Relaxed structures from a DFT study of the aqueous equilibrium C2H4O2S ⇌ C2H3O2S⁻ + H⁺; ligand, in any protonation state: thioglycolate

They can include metastable forms and fragments. Learned potentials proposed many of the starting structures.

A dissolved species (2 C, 4 H, 2 O and 1 S atoms, singlet), relaxed in B3LYP-D4 in a continuum of water:
9
pbc="F F F"
S 1.299 -0.108 1.515
C -0.343 0.179 0.756
C -0.293 -0.06 -0.733
O 0.084 1.018 -1.422
O -0.546 -1.13 -1.257
H -1.09 -0.481 1.212
H -0.589 1.227 0.971
H 1.335 -1.444 1.331
H 0.143 0.8 -2.373

A dissolved species (2 C, 4 H, 2 O and 1 S atoms, singlet), relaxed in B3LYP-D4 in a continuum of water:
9
pbc="F F F"
S 1.51 1.552 0.125
C 0.213 0.49 -0.564
C -0.227 -0.667 0.309
O -0.007 -0.788 1.497
O -0.942 -1.552 -0.392
H -0.686 1.078 -0.809
H 0.598 0.095 -1.515
H -1.256 -2.265 0.198
H 0.797 2.058 1.151

A dissolved species (2 C, 4 H, 2 O and 1 S atoms, singlet), relaxed in B3LYP-D4 in a continuum of water:
9
pbc="F F F"
S 1.183 1.354 -0.105
C -0.279 0.385 -0.597
C -0.665 -0.771 0.312
O -1.477 -1.608 -0.034
O -0.114 -0.828 1.521
H -1.127 1.089 -0.593
H -0.177 0.006 -1.622
H 0.535 -0.097 1.631
H 2.12 0.471 -0.512

A dissolved species (2 C, 4 H, 2 O and 1 S atoms, singlet), relaxed in B3LYP-D4 in a continuum of water:
9
pbc="F F F"
S -0.482 1.032 1.728
C 0.329 -0.053 0.505
C -0.402 -0.007 -0.813
O -1.392 0.66 -1.043
O 0.171 -0.799 -1.721
H 1.37 0.258 0.331
H 0.346 -1.097 0.853
H 0.382 0.753 2.724
H -0.322 -0.747 -2.563

A dissolved species with 12 outer waters (2 C, 28 H, 14 O and 1 S atoms, singlet), relaxed in B3LYP-D4 in a continuum of water:
45
pbc="F F F"
S -1.537 -0.608 -4.413
C -2.351 -1.474 -3.039
C -1.763 -1.211 -1.668
O -0.585 -0.905 -1.495
O -2.624 -1.377 -0.7
H -3.407 -1.173 -3.057
H -2.32 -2.563 -3.209
H -2.23 -1.197 0.239
H -0.308 -1.14 -4.256
O 4.466 0.631 -1.371
H 4.307 1.155 -2.171
H 3.732 0.875 -0.753
O 0.002 1.755 -0.779
H -0.214 2.17 -1.647
H -0.176 0.806 -0.94
O 2.391 0.989 0.413
H 1.638 1.439 -0.033
H 2.145 0.034 0.345
O 1.751 1.019 3.152
H 1.024 1.673 3.29
H 2.021 1.131 2.213
O -1.868 -0.832 1.674
H -2.532 -1.164 2.327
H -0.968 -1.083 2.025
O -1.793 1.931 1.335
H -1.183 1.98 0.562
H -1.879 0.963 1.498
O 0.59 -1.436 2.6
H 1.057 -1.639 1.762
H 0.98 -0.572 2.883
O -0.814 2.54 -3.303
H -0.129 2.878 -3.902
H -1.024 1.649 -3.648
O 3.805 -2.036 -1.611
H 4.085 -1.087 -1.623
H 3.57 -2.242 -2.528
O -3.794 -1.695 3.425
H -3.825 -2.662 3.51
H -3.647 -1.377 4.331
O 1.645 -1.673 0.042
H 2.377 -1.905 -0.58
H 0.857 -1.502 -0.511
O -0.387 2.745 3.509
H -0.166 3.682 3.4
H -0.921 2.507 2.704

A dissolved species with 12 outer waters (2 C, 28 H, 14 O and 1 S atoms, singlet), relaxed in B3LYP-D4 in a continuum of water:
45
pbc="F F F"
S 2.66 2.505 -3.02
C 0.938 1.944 -2.944
C 0.484 1.36 -1.622
O 1.131 1.425 -0.581
O -0.695 0.791 -1.703
H 0.245 2.76 -3.203
H 0.822 1.178 -3.724
H -1.012 0.325 -0.823
H 2.551 3.529 -2.15
O -1.252 -0.47 4.644
H -1.547 -1.393 4.67
H -0.336 -0.503 4.271
O -4.329 -1.201 -2.979
H -3.588 -0.688 -3.389
H -4.511 -1.923 -3.6
O 0.681 -1.978 1.186
H 1.45 -1.627 0.685
H -0.096 -1.485 0.837
O 4.694 -1.258 -2.016
H 4.359 -2.064 -2.438
H 4.058 -1.077 -1.283
O 3.861 -0.291 2.587
H 4.231 0.588 2.759
H 2.956 -0.271 2.983
O -3.553 -2.044 -0.505
H -3.832 -1.784 -1.422
H -3.279 -2.971 -0.577
O 2.924 -0.705 0.026
H 2.421 0.1 -0.202
H 3.343 -0.508 0.901
O -1.515 -0.485 0.315
H -2.275 -1.06 0.025
H -1.834 0.042 1.09
O -2.189 0.956 2.524
H -3.049 1.379 2.671
H -1.985 0.433 3.342
O 1.191 -0.341 3.348
H 0.992 -0.999 2.634
H 0.953 0.524 2.926
O 0.371 1.964 2.075
H 0.566 1.754 1.138
H -0.584 1.767 2.184
O -2.233 0.238 -4.007
H -2.517 1.082 -4.39
H -1.672 0.484 -3.242

A dissolved species with 12 outer waters (2 C, 28 H, 14 O and 1 S atoms, singlet), relaxed in B3LYP-D4 in a continuum of water:
45
pbc="F F F"
S 1.507 0.421 -3.488
C -0.158 0.83 -2.879
C -0.734 -0.144 -1.876
O -0.045 -0.726 -1.042
O -2.036 -0.257 -1.951
H -0.155 1.818 -2.391
H -0.809 0.898 -3.761
H -2.427 -0.785 -1.17
H 2.121 0.359 -2.288
O 0.155 -2.648 0.985
H 0.015 -2.033 0.235
H 1.071 -3.003 0.86
O -1.345 2.783 -0.008
H -1.561 2.007 0.569
H -1.8 3.533 0.402
O 4.082 -1.08 0.516
H 4.605 -0.973 -0.293
H 3.365 -0.399 0.453
O -3.606 1.831 3.461
H -3.005 1.369 2.829
H -3.62 1.265 4.247
O 2.745 -3.472 0.682
H 2.892 -3.963 -0.141
H 3.262 -2.633 0.576
O 1.39 3.15 -0.183
H 1.606 3.349 -1.121
H 0.406 3.07 -0.147
O 0.399 -0.379 2.602
H 0.313 -1.269 2.19
H 1.015 0.078 1.986
O -3.139 -1.389 0.099
H -4.107 -1.374 0.047
H -2.886 -2.317 0.368
O -2.265 -3.83 0.817
H -2.577 -4.098 1.695
H -1.326 -3.54 0.949
O 1.934 0.577 0.469
H 1.298 0.107 -0.109
H 1.821 1.535 0.23
O 2.036 3.678 -2.875
H 2.944 4.002 -2.978
H 2.043 2.794 -3.292
O -1.944 0.658 1.609
H -2.371 -0.082 1.124
H -1.113 0.282 1.997

A dissolved species (2 C, 3 H, 2 O and 1 S atoms, charge -1, singlet), relaxed in B3LYP-D4 in a continuum of water:
8
pbc="F F F"
S 1.356 0.177 -1.181
C 0.039 -0.612 -0.179
C -0.454 0.319 0.938
O -1.357 1.148 0.633
O 0.083 0.207 2.074
H 0.511 -1.511 0.241
H -0.786 -0.909 -0.839
H 0.609 1.179 -1.687

A dissolved species (2 C, 3 H, 2 O and 1 S atoms, charge -1, singlet), relaxed in B3LYP-D4 in a continuum of water:
8
pbc="F F F"
S -0.132 0.206 -1.748
C 0.272 -0.262 -0.025
C -0.571 0.51 1.002
O -0.317 0.247 2.211
O -1.437 1.327 0.596
H 1.335 -0.064 0.177
H 0.095 -1.338 0.121
H 0.755 -0.626 -2.333

A dissolved species with 12 outer waters (2 C, 27 H, 14 O and 1 S atoms, charge -1, singlet), relaxed in B3LYP-D4 in a continuum of water:
44
pbc="F F F"
S 2.673 -2.371 -1.048
C 1.205 -2.244 0.037
C 0.812 -0.799 0.334
O -0.132 -0.663 1.164
O 1.411 0.153 -0.232
H 1.403 -2.751 0.991
H 0.343 -2.738 -0.435
H 2.739 -3.719 -1.026
O -1.392 1.521 2.141
H -0.873 0.749 1.801
H -0.997 1.732 3.02
O -0.494 1.999 4.734
H 0.411 1.689 4.886
H -1.074 1.321 5.164
O -1.479 -0.788 -2.258
H -2.34 -1.067 -2.605
H -1.509 0.206 -2.257
O -2.298 0.16 5.714
H -2.682 -0.096 4.834
H -1.902 -0.652 6.064
O 0.715 -1.615 -3.672
H 1.255 -2.108 -3.024
H -0.11 -1.372 -3.181
O -1.497 1.934 -2.232
H -0.896 2.226 -2.954
H -1.003 2.186 -1.412
O -3.257 -0.315 3.199
H -2.843 -1.141 2.855
H -2.723 0.398 2.78
O 2.013 0.699 -2.897
H 1.584 -0.084 -3.319
H 1.836 0.555 -1.939
O -1.882 -2.488 2.094
H -1.162 -1.906 1.736
H -1.449 -3.046 2.757
O 0.511 2.706 -4.011
H 1.105 2.01 -3.632
H 0.411 2.469 -4.945
O 4.734 0.478 -3.321
H 3.76 0.53 -3.165
H 4.922 -0.471 -3.374
O 0.055 2.559 -0.041
H -0.501 2.42 0.756
H 0.597 1.733 -0.08

A dissolved species with 12 outer waters (2 C, 27 H, 14 O and 1 S atoms, charge -1, singlet), relaxed in B3LYP-D4 in a continuum of water:
44
pbc="F F F"
S 0.257 -1.129 -2.431
C 1.513 -0.176 -1.478
C 0.844 0.396 -0.225
O 0.995 -0.221 0.862
O 0.157 1.45 -0.354
H 1.871 0.646 -2.11
H 2.34 -0.839 -1.205
H 1.041 -1.38 -3.5
O -1.449 3.092 2.751
H -2.302 2.647 2.51
H -1.641 3.583 3.564
O -2.566 -0.732 3.069
H -2.532 -1.163 2.185
H -1.68 -0.306 3.165
O 4.69 -1.793 0.018
H 4.719 -2.092 -0.903
H 3.826 -2.137 0.372
O -0.269 2.695 -2.721
H -0.041 2.223 -1.876
H 0.378 2.375 -3.368
O 4.391 0.965 0.107
H 5.275 1.33 0.257
H 4.527 -0.011 0.063
O -2.443 -1.675 0.432
H -2.536 -0.78 0.022
H -3.221 -2.172 0.136
O -3.648 1.63 2.004
H -3.385 0.798 2.464
H -3.376 1.461 1.072
O -0.154 0.637 3.197
H -0.523 1.538 3.058
H 0.261 0.39 2.333
O 2.31 -2.595 1.043
H 1.856 -3.169 0.387
H 1.825 -1.733 0.983
O 0.919 -4.029 -0.936
H 1.516 -4.523 -1.521
H 0.664 -3.239 -1.457
O -2.808 1.729 -3.075
H -2.786 0.978 -3.687
H -1.879 2.075 -3.06
O -2.56 0.928 -0.439
H -1.611 1.165 -0.333
H -2.764 1.164 -1.375

A dissolved species with 12 outer waters (2 C, 27 H, 14 O and 1 S atoms, charge -1, singlet), relaxed in B3LYP-D4 in a continuum of water:
44
pbc="F F F"
S 1.656 -0.33 -3.227
C 2.602 -0.039 -1.689
C 1.693 0.122 -0.475
O 2.271 0.374 0.615
O 0.442 0.008 -0.618
H 3.209 0.872 -1.787
H 3.284 -0.881 -1.499
H 2.733 -0.459 -4.03
O -0.797 -1.479 3.294
H -1.081 -0.807 2.62
H -1.148 -1.154 4.137
O 1.912 -0.915 3.06
H 1.969 -0.497 2.171
H 0.961 -1.158 3.164
O -1.705 -0.906 -2.149
H -2.418 -0.72 -1.488
H -0.876 -0.642 -1.691
O -3.54 -0.248 -0.218
H -2.827 -0.019 0.435
H -4.001 -1.009 0.167
O 1.677 2.626 2.167
H 1.893 2.276 3.062
H 1.839 1.858 1.575
O 1.248 -3.588 -2.512
H 0.265 -3.663 -2.512
H 1.406 -2.66 -2.774
O -1.025 2.905 2.184
H -0.032 2.855 2.207
H -1.291 3.053 3.103
O -1.546 -3.61 -2.487
H -1.653 -2.629 -2.395
H -1.91 -3.822 -3.36
O 2.255 1.328 4.573
H 1.52 1.383 5.203
H 2.124 0.463 4.101
O -2.027 1.293 -3.77
H -1.926 0.436 -3.286
H -1.429 1.224 -4.529
O -0.765 2.498 -1.532
H -0.348 1.691 -1.177
H -1.202 2.187 -2.353
O -1.406 0.318 1.355
H -0.676 0.214 0.691
H -1.331 1.251 1.675
